Relaxed point defects in AgBaSF (P4/nmm)

Each is one defect in a periodic cell, named by the atoms that it adds and removes. Nearby atoms may have rearranged, and its site needn't be the most stable one. Unless it was free, the lattice is the bulk crystal's, which may come from another functional.

One Ag vacancy (Ag15Ba16F16S16), relaxed in r2SCAN:
63
Lattice="-8.4895 -8.4895 0 8.4895 -8.4895 0 0 25.4685 9.3704" pbc="T T T"
Ag 1.227 -13.961 0
Ag -3.179 -13.79 0
Ag -1.061 -11.673 0
Ag 1.056 -9.556 0
Ag 5.311 -9.556 0
Ag -7.263 -9.385 0
Ag -3.349 -9.385 0
Ag -1.079 -7.428 0.013
Ag 3.184 -7.428 0
Ag 7.446 -7.428 0.013
Ag -3.349 -5.471 0
Ag 1.056 -5.301 0
Ag -1.061 -3.184 0
S -1.069 -9.555 1.614
S -1.069 -5.301 1.614
S 3.184 -5.32 1.633
S -1.053 -1.066 1.614
S -5.306 -1.047 1.633
S -1.053 3.188 1.614
S -5.306 -5.244 1.669
S 3.184 -1.123 1.669
Ba -3.191 -3.182 3.129
Ba 1.068 -3.186 3.129
Ba -7.439 1.061 3.136
Ba -3.173 1.061 3.136
Ba 1.089 1.061 3.102
Ba 5.278 1.061 3.102
Ba -3.191 5.304 3.129
Ba 1.068 5.308 3.129
F 1.066 -1.059 4.68
F -5.306 1.061 4.682
F -1.036 1.061 4.661
F 3.184 1.061 4.688
F -3.186 3.179 4.691
F 1.066 3.181 4.68
F 5.301 3.181 4.68
F -5.306 5.281 4.71
F -1.061 5.306 4.685
F 3.184 5.331 4.71
F 7.428 5.306 4.685
F -3.188 7.43 4.68
F 1.063 7.433 4.691
F 5.304 7.433 4.691
F -1.086 9.551 4.661
F 1.063 11.668 4.691
Ba -1.059 3.176 6.241
Ba 3.184 3.194 6.234
Ba -5.306 7.418 6.234
Ba -1.063 7.435 6.241
Ba 7.43 7.435 6.241
Ba -1.063 11.666 6.241
Ba 3.184 7.456 6.268
Ba 3.184 11.645 6.268
S -3.198 9.551 7.737
S 0.999 9.551 7.701
S 5.368 9.551 7.701
S 1.075 18.04 7.737
S 1.057 5.314 7.756
S -3.179 13.804 7.756
S 1.057 13.787 7.756
S 5.311 13.787 7.756
Ag -5.306 13.813 9.357
Ag 3.184 13.778 9.357

One F vacancy (Ag12Ba12F11S12, charge +1), relaxed in r2SCAN:
47
Lattice="-4.2448 8.4895 0 0 -4.2448 -9.3704 -8.4895 -8.4895 0" pbc="T T T"
Ag -7.404 -9.514 -9.352
Ag -7.41 -5.313 -9.367
Ag -3.186 -1.041 -9.354
Ag -9.532 -7.408 -9.335
Ag -11.674 -5.366 -9.348
S -9.546 -9.546 -7.752
S -5.301 -1.057 -7.752
S -9.544 -5.266 -7.713
S -5.31 -5.325 -7.746
S -9.554 -1.089 -7.703
S -5.306 3.164 -7.746
Ba -11.77 -3.189 -6.388
Ba -7.326 -3.178 -6.393
Ba -3.186 -3.189 -6.269
Ba -7.427 -7.428 -6.223
Ba -7.446 1.048 -6.234
Ba -3.162 1.067 -6.223
F -9.521 -7.463 -4.651
F -5.335 -7.408 -4.654
F -3.188 -5.303 -4.682
F -7.551 -5.179 -4.688
F -5.321 -3.179 -4.724
F -11.544 -1.181 -4.687
F -7.545 -1.164 -4.686
F -3.173 -1.069 -4.683
F -5.307 1.054 -4.693
F -3.05 3.295 -4.685
F -5.295 5.286 -4.727
Ba -5.326 -5.268 -3.133
Ba -5.319 -1.07 -3.141
Ba -1.04 -1.111 -3.13
Ba -5.289 3.186 -3.143
Ba -9.544 -5.422 -2.985
Ba -9.547 -0.95 -2.989
S -7.469 -3.18 -1.66
S -3.133 5.298 -1.661
S -7.427 -7.433 -1.592
S -3.187 -3.192 -1.647
S -3.18 1.043 -1.639
S -7.423 1.068 -1.626
Ag -5.314 -3.186 -0.018
Ag -3.205 -1.084 -0.003
Ag -1.09 1.019 -0.009
Ag -9.534 1.087 -0.01
Ag -5.285 1.084 -0.047
Ag -7.444 3.22 -0.008
Ag -5.308 5.298 -0.021

One F vacancy (Ag12Ba12F11S12, charge -1), relaxed in r2SCAN:
47
Lattice="-4.2448 8.4895 0 0 -4.2448 -9.3704 -8.4895 -8.4895 0" pbc="T T T"
Ag -3.314 -5.408 -9.366
Ag -7.392 -5.322 -9.363
Ag -1.121 -3.263 -9.365
Ag -5.317 1.033 -9.361
Ag -9.538 -3.127 -9.264
Ag -5.364 -3.132 -9.327
Ag -7.684 -0.919 -9.246
S -9.555 -9.58 -7.795
S -5.278 3.16 -7.761
S -9.539 -5.323 -7.703
S -5.292 -1.038 -7.733
S -5.214 -5.185 -7.63
S -9.45 -1.311 -7.299
Ba -7.398 -7.493 -6.352
Ba -11.772 -3.217 -6.361
Ba -3.16 1.037 -6.28
Ba -7.413 1.122 -6.254
Ba -3.144 -3.16 -6.249
Ba -7.294 -3.219 -6.123
F -9.534 -7.542 -4.733
F -5.319 -7.318 -4.723
F -7.481 -5.43 -4.744
F -11.675 -1.148 -4.698
F -3.17 -1.044 -4.65
F -7.385 -0.926 -4.71
F -5.262 1.102 -4.682
F -3.111 3.241 -4.705
F -5.289 5.28 -4.673
F -5.189 -3.149 -4.636
F -7.403 3.218 -4.623
Ba -9.578 -5.515 -3.068
Ba -5.362 -5.242 -3.073
Ba -1.058 -1.105 -3.082
Ba -5.346 -1.039 -3.083
Ba -9.603 -0.855 -3.132
Ba -5.295 3.182 -3.076
S -7.828 -3.151 -2.539
S -3.168 5.29 -1.657
S -3.134 -3.188 -1.625
S -3.218 1.031 -1.599
S -7.45 1.093 -1.556
S -7.453 -7.439 -1.523
Ag -9.17 -3.206 -0.203
Ag -7.259 -5.225 -0.02
Ag -5.548 -3.15 -0.002
Ag -11.544 -1.186 -0.007
Ag -3.149 3.229 -0.004

One F vacancy (Ag12Ba12F11S12, atomic moments summing to 0.3 μB), relaxed in r2SCAN:
47
Lattice="-4.2448 8.4895 0 0 -4.2448 -9.3704 -8.4895 -8.4895 0" pbc="T T T"
Ag -7.417 -9.527 -9.367
Ag -11.65 -5.323 -9.364
Ag -7.465 -1.037 -9.366
S -9.55 -9.541 -7.751
S -5.311 -5.314 -7.751
S -5.307 -1.045 -7.752
S -5.306 3.176 -7.751
S -9.548 -5.284 -7.709
S -9.559 -1.081 -7.691
Ba -7.432 -7.428 -6.254
Ba -11.708 -3.177 -6.289
Ba -7.385 -3.184 -6.29
Ba -3.181 -3.181 -6.268
Ba -7.429 1.064 -6.26
Ba -3.181 1.068 -6.255
F -9.55 -7.443 -4.69
F -5.313 -7.418 -4.695
F -7.444 -5.283 -4.694
F -3.181 -5.297 -4.688
F -5.299 -3.182 -4.694
F -1.067 -3.188 -4.692
F -11.66 -1.076 -4.686
F -7.44 -1.064 -4.689
F -3.18 -1.057 -4.689
F -5.306 1.065 -4.695
F -3.159 3.212 -4.687
Ba -9.544 -5.341 -3.097
Ba -5.309 -5.303 -3.124
Ba -5.308 -1.052 -3.125
Ba -1.06 -1.065 -3.116
Ba -9.556 -1.021 -3.103
Ba -5.301 3.184 -3.121
S -7.457 -3.184 -1.693
S -3.167 5.308 -1.657
S -7.436 -7.424 -1.623
S -3.19 -3.184 -1.638
S -7.426 1.067 -1.626
S -3.192 1.059 -1.631
Ag -9.529 -3.165 -0.001
Ag -5.352 -3.202 -0.011
Ag -7.441 -1.075 -0.004
Ag -3.207 -1.08 -0.003
Ag -1.072 1.042 -0.013
Ag -9.557 1.077 -0.007
Ag -5.311 1.075 -0.015
Ag -3.174 3.2 0
Ag -5.295 5.311 -0.017

One Ag vacancy (Ag11Ba12F12S12, charge -1), relaxed in r2SCAN:
47
Lattice="-4.2448 8.4895 0 0 -4.2448 -9.3704 -8.4895 -8.4895 0" pbc="T T T"
Ag -7.288 -9.693 -9.364
Ag -3.194 -5.301 -9.365
Ag -11.527 -5.185 -9.364
Ag -7.565 -5.157 -9.366
Ag -3.172 -1.069 -9.364
S -9.542 -9.57 -7.748
S -9.544 -5.346 -7.725
S -5.308 -5.286 -7.749
S -5.309 -1.055 -7.748
S -9.548 -1.016 -7.726
S -5.302 3.178 -7.749
Ba -7.424 -7.428 -6.265
Ba -11.635 -3.184 -6.287
Ba -7.455 -3.178 -6.283
Ba -3.185 -3.183 -6.254
Ba -7.437 1.065 -6.264
Ba -3.171 1.059 -6.276
F -9.555 -7.449 -4.689
F -5.307 -7.418 -4.674
F -7.421 -5.295 -4.69
F -3.186 -5.295 -4.675
F -9.548 -3.174 -4.673
F -5.323 -3.195 -4.69
F -11.659 -1.067 -4.685
F -7.431 -1.055 -4.689
F -3.178 -1.061 -4.681
F -5.298 1.059 -4.707
F -3.171 3.188 -4.694
F -5.289 5.297 -4.707
Ba -9.54 -5.319 -3.113
Ba -5.311 -5.324 -3.081
Ba -5.312 -1.053 -3.114
Ba -1.049 -1.065 -3.109
Ba -9.545 -1.029 -3.083
Ba -5.3 3.176 -3.115
S -7.453 -7.434 -1.65
S -7.391 1.067 -1.657
S -7.426 -3.182 -1.628
S -3.179 -3.186 -1.618
S -3.18 1.059 -1.634
S -3.178 5.304 -1.613
Ag -9.494 -3.206 -0.013
Ag -5.352 -3.158 -0.012
Ag -1.026 1.047 -0.001
Ag -5.331 1.08 -0.004
Ag -7.575 3.059 -0.002
Ag -5.303 5.306 -0.012

One S vacancy (Ag12Ba12F12S11, charge +2), relaxed in r2SCAN:
47
Lattice="-4.2448 8.4895 0 0 -4.2448 -9.3704 -8.4895 -8.4895 0" pbc="T T T"
Ag -7.352 -5.29 -9.369
Ag -9.278 -7.46 -9.253
Ag -5.563 1.106 -9.276
Ag -11.638 -5.102 -9.245
Ag -3.205 -1.254 -9.245
S -9.576 -9.533 -7.806
S -9.573 -5.361 -7.809
S -5.293 -5.311 -7.761
S -9.562 -1.07 -7.761
S -5.277 -0.998 -7.829
S -5.276 3.176 -7.822
Ba -7.445 1.064 -6.259
Ba -3.194 1.095 -6.253
Ba -7.392 -7.471 -6.227
Ba -11.668 -3.172 -6.222
Ba -7.438 -3.196 -6.25
Ba -3.174 -3.186 -6.22
F -9.545 -7.436 -4.735
F -7.409 -5.326 -4.716
F -3.183 -5.307 -4.707
F -5.311 -3.183 -4.7
F -7.417 -1.063 -4.725
F -3.195 -1.031 -4.714
F -9.536 1.048 -4.686
F -5.322 1.065 -4.719
F -9.577 -3.203 -4.624
F -11.669 -1.111 -4.591
F -3.175 3.236 -4.611
F -5.274 5.309 -4.623
Ba -9.48 -5.374 -3.164
Ba -5.313 -1.048 -3.156
Ba -1.131 -0.997 -3.16
Ba -5.364 3.127 -3.151
Ba -5.297 -5.312 -3.143
Ba -9.472 -1.022 -3.143
S -7.423 -7.545 -1.68
S -7.486 -3.226 -1.657
S -3.122 -3.15 -1.667
S -7.423 1.057 -1.669
S -3.179 1.176 -1.678
Ag -5.304 -3.18 -0.065
Ag -7.342 -5.442 -0.026
Ag -3.274 -0.926 -0.032
Ag -9.451 1.061 -0.011
Ag -5.394 1.062 -0.004
Ag -1.055 1.071 -0.026
Ag -7.497 3.169 -0.006

One S vacancy (Ag12Ba12F12S11), relaxed in r2SCAN:
47
Lattice="-4.2448 8.4895 0 0 -4.2448 -9.3704 -8.4895 -8.4895 0" pbc="T T T"
Ag -7.467 -5.34 -9.369
S -5.308 -5.306 -7.771
S -9.551 -1.065 -7.762
S -5.312 -1.077 -7.752
S -9.532 -9.566 -7.734
S -9.539 -5.29 -7.737
S -5.32 3.209 -7.739
Ba -7.431 -7.443 -6.273
Ba -11.676 -3.189 -6.283
Ba -7.434 -3.191 -6.253
Ba -3.172 -3.174 -6.268
Ba -7.418 1.065 -6.293
Ba -3.185 1.08 -6.311
F -9.556 -7.427 -4.706
F -5.302 -7.43 -4.704
F -7.414 -5.319 -4.684
F -3.188 -5.303 -4.695
F -5.304 -3.192 -4.68
F -7.42 -1.055 -4.689
F -3.189 -1.038 -4.699
F -5.307 1.053 -4.705
F -9.581 -3.185 -4.631
F -11.671 -1.093 -4.637
F -3.177 3.216 -4.643
F -5.275 5.309 -4.63
Ba -9.519 -5.339 -3.119
Ba -5.301 -5.308 -3.113
Ba -5.3 -1.061 -3.118
Ba -9.52 -1.027 -3.114
Ba -1.093 -1.025 -3.126
Ba -5.333 3.15 -3.129
S -7.425 -7.479 -1.619
S -7.457 -3.198 -1.633
S -3.148 -3.173 -1.631
S -7.427 1.059 -1.636
S -3.181 1.114 -1.615
Ag -9.749 -3.183 -0.122
Ag -11.679 -1.255 -0.143
Ag -3.172 3.379 -0.133
Ag -5.102 5.308 -0.134
Ag -7.469 -5.293 -0.004
Ag -5.302 -3.185 -0.002
Ag -3.142 -1.074 -0.005
Ag -9.566 1.049 -0.004
Ag -5.283 1.068 -0.006
Ag -1.055 1.064 -0.002
Ag -7.392 3.204 0

One S vacancy (Ag12Ba12F12S11, charge +1, atomic moments summing to 0.5 μB), loosely relaxed in r2SCAN:
47
Lattice="-4.2448 8.4895 0 0 -4.2448 -9.3704 -8.4895 -8.4895 0" pbc="T T T"
S -9.56 -9.544 -7.782
S -9.563 -5.32 -7.781
S -5.306 -5.302 -7.772
S -9.55 -1.071 -7.764
S -5.288 -1.045 -7.801
S -5.295 3.186 -7.79
Ba -7.412 -7.455 -6.276
Ba -11.669 -3.182 -6.269
Ba -7.434 -3.19 -6.26
Ba -3.179 -3.175 -6.256
Ba -7.432 1.064 -6.296
Ba -3.191 1.087 -6.26
F -9.544 -7.431 -4.713
F -7.414 -5.323 -4.708
F -3.187 -5.303 -4.712
F -5.309 -3.184 -4.698
F -7.411 -1.056 -4.714
F -3.194 -1.039 -4.7
F -9.543 1.059 -4.703
F -5.321 1.057 -4.702
F -9.574 -3.198 -4.648
F -11.673 -1.097 -4.637
F -3.177 3.226 -4.63
F -5.279 5.311 -4.65
Ba -9.5 -5.344 -3.134
Ba -5.3 -5.297 -3.132
Ba -5.306 -1.069 -3.126
Ba -9.499 -1.034 -3.142
Ba -1.109 -1.026 -3.137
Ba -5.351 3.154 -3.136
S -7.431 1.058 -1.652
S -7.421 -7.527 -1.632
S -7.491 -3.211 -1.622
S -3.117 -3.162 -1.621
S -3.182 1.162 -1.631
Ag -7.415 -5.338 -0.012
Ag -9.629 -3.183 -0.008
Ag -5.302 -3.187 -0.032
Ag -11.668 -1.167 -0.022
Ag -7.42 -1.07 -0.002
Ag -3.196 -1.03 -0.018
Ag -9.541 1.066 -0.02
Ag -5.31 1.05 -0.023
Ag -1.058 1.067 -0.02
Ag -7.438 3.182 -0.007
Ag -3.179 3.295 -0.017
Ag -5.217 5.313 -0.02

One interstitial F atom (Ag12Ba12F13S12, charge -1), loosely relaxed in r2SCAN:
49
Lattice="-4.2448 8.4895 0 0 -4.2448 -9.3704 -8.4895 -8.4895 0" pbc="T T T"
Ag -11.703 -5.319 -9.36
Ag -5.29 -3.232 -9.363
Ag -5.29 1.087 -9.352
Ag -3.142 -5.315 -9.31
Ag -1.06 -3.225 -9.339
Ag -3.194 -1.062 -9.329
S -9.563 -1.073 -8.548
S -9.584 -9.551 -7.704
S -9.532 -5.325 -7.691
S -5.315 -5.277 -7.68
S -5.291 -1.065 -7.683
S -5.309 3.181 -7.68
Ba -11.557 -3.066 -6.251
Ba -3.182 1.085 -6.258
Ba -7.319 -7.496 -6.187
Ba -3.192 -3.213 -6.202
Ba -7.508 -3.113 -6.181
Ba -7.55 0.959 -6.179
F -9.523 -1.026 -5.786
F -9.547 -7.44 -4.718
F -7.419 -5.303 -4.666
F -3.173 -1.041 -4.709
F -5.31 1.061 -4.716
F -3.171 3.212 -4.709
F -5.271 5.3 -4.718
F -7.577 -9.558 -4.582
F -9.568 -3.339 -4.57
F -5.317 -3.207 -4.649
F -7.26 -1.069 -4.559
F -7.444 3.166 -4.646
F -5.32 -7.243 -4.494
Ba -9.555 -1.063 -3.191
Ba -5.292 3.183 -3.158
Ba -9.552 -5.381 -3.088
Ba -1.111 -1.066 -3.084
Ba -5.231 -1.05 -3.08
Ba -5.317 -5.24 -2.919
S -7.497 -7.5 -1.666
S -7.494 -3.126 -1.685
S -3.117 -3.136 -1.657
S -7.347 1.026 -1.687
S -3.186 1.072 -1.594
S -3.198 5.277 -1.61
Ag -9.555 0.819 -0.096
Ag -7.685 -5.279 -0.023
Ag -9.568 -3.116 -0.033
Ag -5.314 -2.946 -0.026
Ag -7.437 -1.051 -0.015
Ag -7.186 3.157 -0.016

One interstitial F atom (Ag12Ba12F13S12, charge +1), loosely relaxed in r2SCAN:
49
Lattice="-4.2448 8.4895 0 0 -4.2448 -9.3704 -8.4895 -8.4895 0" pbc="T T T"
Ag -3.115 -5.288 -9.351
Ag -9.637 -7.39 -9.347
Ag -5.31 -3.248 -9.307
Ag -1.056 -3.224 -9.296
Ag -5.291 1.059 -9.319
S -9.567 -0.948 -8.51
S -9.574 -9.551 -7.774
S -9.558 -5.288 -7.773
S -5.329 -5.302 -7.726
S -5.328 -1.106 -7.75
S -5.315 3.16 -7.714
Ba -3.196 1.062 -6.272
Ba -7.377 -7.488 -6.217
Ba -3.2 -3.227 -6.214
Ba -11.588 -3.128 -6.194
Ba -7.525 0.959 -6.207
Ba -7.516 -3.16 -6.141
F -9.539 -1.264 -5.927
F -9.566 -7.466 -4.735
F -7.435 -5.348 -4.657
F -5.32 -3.21 -4.653
F -3.184 -1.061 -4.719
F -5.323 1.041 -4.738
F -7.457 3.141 -4.668
F -3.181 3.166 -4.701
F -5.299 5.293 -4.704
F -7.571 -9.545 -4.597
F -5.333 -7.34 -4.595
F -7.305 -1.071 -4.554
F -9.572 -3.384 -4.502
Ba -9.576 -1.093 -3.219
Ba -5.302 3.165 -3.176
Ba -9.576 -5.437 -3.079
Ba -1.12 -1.077 -3.098
Ba -5.24 -1.045 -3.109
Ba -5.325 -5.29 -3.04
S -7.386 1.024 -1.651
S -7.47 -7.499 -1.623
S -7.473 -3.168 -1.571
S -3.162 -3.176 -1.59
S -3.215 1.049 -1.571
S -3.208 5.267 -1.598
Ag -7.642 -5.245 -0.08
Ag -5.323 -2.912 -0.084
Ag -7.493 -1.005 -0.055
Ag -7.238 3.137 -0.103
Ag -11.74 -1.08 -0.035
Ag -9.615 0.941 0.001
Ag -3.22 3.156 -0.018

One interstitial F atom (Ag12Ba12F13S12, atomic moments summing to 0.8 μB), loosely relaxed in r2SCAN:
49
Lattice="-4.2448 8.4895 0 0 -4.2448 -9.3704 -8.4895 -8.4895 0" pbc="T T T"
Ag -7.422 -5.313 -9.361
Ag -5.264 -3.243 -9.351
Ag -11.735 -5.335 -9.347
Ag -3.127 -5.314 -9.302
Ag -1.08 -3.219 -9.337
Ag -3.192 -1.051 -9.336
Ag -5.286 1.075 -9.349
S -9.574 -1.12 -8.514
S -9.567 -9.542 -7.709
S -9.534 -5.307 -7.687
S -5.309 -5.308 -7.684
S -5.306 -1.064 -7.695
S -5.305 3.184 -7.673
Ba -7.359 -7.464 -6.183
Ba -3.185 -3.202 -6.214
Ba -11.607 -3.11 -6.234
Ba -7.478 -3.136 -6.192
Ba -7.501 1 -6.168
Ba -3.182 1.08 -6.243
F -9.518 -0.998 -5.978
F -9.546 -7.437 -4.691
F -7.422 -5.295 -4.663
F -5.313 -3.189 -4.666
F -3.173 -1.049 -4.691
F -5.309 1.059 -4.688
F -3.172 3.211 -4.697
F -5.284 5.308 -4.696
F -7.549 -9.55 -4.593
F -9.556 -3.304 -4.6
F -7.294 -1.07 -4.563
F -7.437 3.178 -4.646
F -5.319 -7.28 -4.526
Ba -9.553 -1.07 -3.215
Ba -9.56 -5.358 -3.089
Ba -1.1 -1.063 -3.073
Ba -5.24 -1.047 -3.077
Ba -5.286 3.187 -3.143
Ba -5.314 -5.237 -3.008
S -7.461 -7.452 -1.614
S -3.147 -3.163 -1.619
S -7.458 -3.148 -1.637
S -7.384 1.05 -1.636
S -3.184 1.07 -1.592
S -3.192 5.294 -1.62
Ag -9.566 0.791 -0.13
Ag -7.677 -5.267 -0.041
Ag -9.595 -3.102 -0.016
Ag -5.292 -2.991 -0.011
Ag -7.208 3.14 -0.018

One Ba vacancy (Ag12Ba11F12S12, charge -2), relaxed in r2SCAN:
47
Lattice="-4.2448 8.4895 0 0 -4.2448 -9.3704 -8.4895 -8.4895 0" pbc="T T T"
Ag -7.433 -9.607 -9.264
Ag -11.662 -5.253 -9.289
Ag -9.585 -3.183 -9.3
Ag -1.015 -3.186 -9.3
S -9.61 -9.5 -7.787
S -9.483 -5.347 -7.796
S -9.484 -1.015 -7.788
S -5.366 3.135 -7.8
S -5.311 -5.293 -7.73
S -5.315 -1.071 -7.747
Ba -7.421 -7.545 -6.275
Ba -7.515 -3.21 -6.259
Ba -3.103 -3.155 -6.275
Ba -7.43 1.066 -6.301
Ba -3.181 1.187 -6.293
F -9.55 -7.428 -4.731
F -7.406 -5.372 -4.722
F -3.196 -5.311 -4.724
F -5.307 -3.187 -4.736
F -7.413 -1.039 -4.72
F -3.195 -0.984 -4.741
F -9.519 1.054 -4.713
F -5.332 1.063 -4.734
F -7.417 -9.377 -4.519
F -9.354 -3.2 -4.515
F -1.255 -3.162 -4.542
F -3.17 3.019 -4.533
Ba -5.308 -5.314 -3.154
Ba -5.299 -1.051 -3.174
Ba -5.289 3.206 -3.167
Ba -9.55 -5.313 -3.131
Ba -9.556 -1.077 -3.132
Ba -1.051 -1.052 -3.143
S -7.382 -3.191 -1.659
S -3.21 -3.187 -1.673
S -7.421 1.06 -1.664
S -7.415 -7.402 -1.621
S -3.193 1.043 -1.622
S -3.193 5.322 -1.623
Ag -9.524 -3.189 -0.047
Ag -5.316 -3.173 -0.029
Ag -7.41 -1.064 -0.013
Ag -3.211 -1.066 -0.015
Ag -5.313 1.061 -0.011
Ag -7.415 3.17 -0.027
Ag -3.195 3.187 -0.014
Ag -5.309 5.293 -0.043

One Ba vacancy (Ag12Ba11F12S12), relaxed in r2SCAN:
47
Lattice="-4.2448 8.4895 0 0 -4.2448 -9.3704 -8.4895 -8.4895 0" pbc="T T T"
Ag -11.51 -4.657 -8.854
S -9.46 -5.552 -7.716
S -5.349 -5.401 -7.734
S -9.903 -1.312 -7.712
S -5.413 3.224 -7.746
S -5.318 -1.158 -7.636
S -7.678 -10.398 -7.415
Ba -7.565 -3.274 -6.256
Ba -3.204 -3.236 -6.285
Ba -7.461 1.039 -6.32
Ba -3.279 1.2 -6.26
Ba -7.426 -7.502 -6.199
F -9.631 -7.49 -4.781
F -3.257 -5.347 -4.777
F -5.352 -3.219 -4.753
F -7.443 -1.08 -4.775
F -3.224 -1.009 -4.802
F -7.441 -5.361 -4.697
F -9.505 1.037 -4.734
F -5.396 1.032 -4.728
F -9.44 -3.214 -4.575
F -1.333 -3.134 -4.604
F -3.239 3.022 -4.591
F -7.456 -9.344 -4.451
Ba -5.357 3.216 -3.288
Ba -9.615 -5.341 -3.23
Ba -5.338 -5.324 -3.182
Ba -9.582 -1.091 -3.18
Ba -5.326 -1.096 -3.219
Ba -1.086 -1.058 -3.174
S -3.239 5.134 -1.754
S -7.462 -3.18 -1.688
S -7.366 1.039 -1.687
S -7.348 -7.421 -1.618
S -3.322 -3.249 -1.631
S -3.143 1.06 -1.502
Ag -9.323 1.408 -0.216
Ag -7.903 -4.96 -0.138
Ag -10.002 -2.938 -0.093
Ag -1.037 1.181 -0.096
Ag -3.607 3.201 -0.108
Ag -6.908 3.411 -0.113
Ag -4.942 5.797 -0.097
Ag -5.409 -3.179 -0.042
Ag -3.206 -1.169 -0.047
Ag -7.575 -1.054 -0.048
Ag -5.374 0.842 -0.037

One Ba vacancy (Ag12Ba11F12S12, charge +2), relaxed in r2SCAN:
47
Lattice="-4.2448 8.4895 0 0 -4.2448 -9.3704 -8.4895 -8.4895 0" pbc="T T T"
Ag -5.31 -7.334 -9.352
Ag -11.725 -5.372 -9.359
Ag -9.625 -7.426 -9.292
Ag -9.604 -3.363 -9.255
Ag -5.261 -3.265 -9.267
Ag -5.262 1.002 -9.287
Ag -1.046 -3.26 -9.141
S -9.573 -1.114 -8.318
S -9.598 -9.538 -7.837
S -9.475 -5.396 -7.793
S -5.334 -1.098 -7.78
S -5.34 3.078 -7.779
S -5.315 -5.357 -7.748
Ba -7.448 -3.185 -6.269
Ba -7.377 -7.638 -6.161
Ba -3.09 -3.214 -6.192
Ba -3.168 1.161 -6.186
F -9.307 -1.136 -6.146
Ba -7.479 0.958 -6.142
F -9.499 -7.473 -4.683
F -7.535 -5.235 -4.673
F -5.307 -3.212 -4.738
F -3.169 -1.027 -4.715
F -5.33 1.003 -4.695
F -7.456 3.122 -4.666
F -5.328 -7.371 -4.57
F -1.22 -3.217 -4.523
F -7.372 -1.221 -4.494
F -3.079 3.075 -4.5
F -11.655 -1.007 -4.443
Ba -5.267 3.161 -3.196
Ba -5.325 -5.277 -3.125
Ba -5.223 -1.088 -3.135
Ba -1.056 -1.126 -3.145
Ba -9.56 -1.04 -3.129
Ba -9.558 -5.466 -3.041
S -7.459 -3.233 -1.556
S -7.417 1.006 -1.568
S -3.15 5.246 -1.558
S -7.418 -7.478 -1.491
S -3.195 -3.214 -1.527
S -3.165 1.005 -1.513
Ag -7.427 -1.087 -0.06
Ag -7.283 3.119 -0.129
Ag -3.2 3.125 -0.057
Ag -7.575 -5.345 -0.015
Ag -3.127 -1.098 -0.013

One interstitial Ba atom (Ag12Ba13F12S12, charge +2), loosely relaxed in r2SCAN:
49
Lattice="-4.2448 8.4895 0 0 -4.2448 -9.3704 -8.4895 -8.4895 0" pbc="T T T"
Ba -6.976 -10.014 -9.344
Ag -9.415 -7.844 -9.349
Ag -8.68 -3.946 -9.322
Ag -2.095 -2.091 -9.294
Ag -7.5 -1.334 -9.277
Ag -3.954 -0.184 -9.349
Ag -5.949 1.56 -9.285
Ag -6.943 -6.068 -9.228
Ag -3.428 -4.864 -9.234
Ag -4.596 -7.464 -9.105
S -9.356 -5.517 -7.629
S -5.153 -5.472 -7.576
S -5.13 -1.256 -7.596
S -9.309 -9.662 -7.504
S -5.126 2.974 -7.508
S -9.138 -1.13 -7.37
Ba -11.44 -3.475 -6.156
Ba -7.19 -3.361 -6.152
Ba -3.011 -3.356 -6.151
Ba -3.01 0.847 -6.171
Ba -7.191 -7.611 -6.085
Ba -7.155 0.881 -6.045
F -9.375 -7.656 -4.695
F -9.333 -3.447 -4.684
F -11.449 -1.327 -4.727
F -5.098 5.036 -4.721
F -7.21 -5.49 -4.624
F -5.1 -3.381 -4.607
F -7.139 -1.272 -4.596
F -3.044 -1.265 -4.634
F -9.323 0.882 -4.598
F -7.222 3.042 -4.612
F -2.987 2.961 -4.643
F -5.058 0.847 -4.541
Ba -9.36 -5.551 -3.178
Ba -5.077 -5.499 -3.156
Ba -9.314 -1.311 -3.196
Ba -0.874 -1.344 -3.248
Ba -5.1 3.001 -3.103
Ba -5.106 -1.286 -3.028
S -7.308 -7.892 -1.885
S -11.39 -3.359 -1.79
S -3.043 -3.498 -1.717
S -7.345 -3.397 -1.679
S -7.212 0.942 -1.714
S -2.972 0.861 -1.747
Ag -0.548 -0.004 -0.183
Ag -11.005 -1.383 -0.144
Ag -5.339 1.255 -0.032

One interstitial Ba atom (Ag12Ba13F12S12), loosely relaxed in r2SCAN:
49
Lattice="-4.2448 8.4895 0 0 -4.2448 -9.3704 -8.4895 -8.4895 0" pbc="T T T"
Ag -3.062 -5.094 -9.356
Ag -6.744 -10.192 -9.348
Ag -5.37 -7.304 -9.333
Ag -7.955 -5.768 -9.276
Ag -4.43 -1.741 -9.271
Ag -7.295 -0.861 -9.198
Ag -8.793 -3.211 -9.069
S -9.614 -9.377 -7.598
S -5.246 -5.284 -7.608
S -9.529 -0.888 -7.644
S -5.383 3.552 -7.64
S -9.422 -5.035 -7.411
S -5.514 -1.023 -7.238
Ba -3.312 1.151 -6.283
Ba -7.418 -7.236 -6.203
Ba -3.245 -3.041 -6.226
Ba -7.37 1.298 -6.22
Ba -7.317 -3.077 -6.061
Ba -11.724 -2.928 -6.039
F -9.634 -7.287 -4.779
F -9.46 -2.914 -4.784
F -3.263 3.294 -4.821
F -7.465 -9.227 -4.68
F -5.26 -7.18 -4.72
F -1.191 -2.939 -4.684
F -3.218 -0.889 -4.681
F -7.381 -0.832 -4.652
F -7.34 -5.187 -4.592
F -3.171 -5.112 -4.614
F -5.319 1.283 -4.601
F -5.239 -3.059 -4.511
Ba -9.617 -5.118 -3.335
Ba -9.484 -0.794 -3.257
Ba -1.151 -0.843 -3.164
Ba -5.273 -0.861 -3.13
Ba -5.274 3.46 -3.106
Ba -5.248 -5.139 -3.042
S -11.521 -2.87 -2.474
S -7.622 -7.113 -1.859
S -7.387 -2.954 -1.814
S -7.402 1.328 -1.715
S -3.238 1.252 -1.638
S -3.256 -2.989 -1.525
Ag -2.817 4.499 -0.211
Ag -8.647 -4.092 -0.115
Ba -11.556 -0.953 -0.104
Ag -5.967 0.343 -0.018
Ag -1.237 1.544 -0.03
Ag -5.37 5.347 -0.017
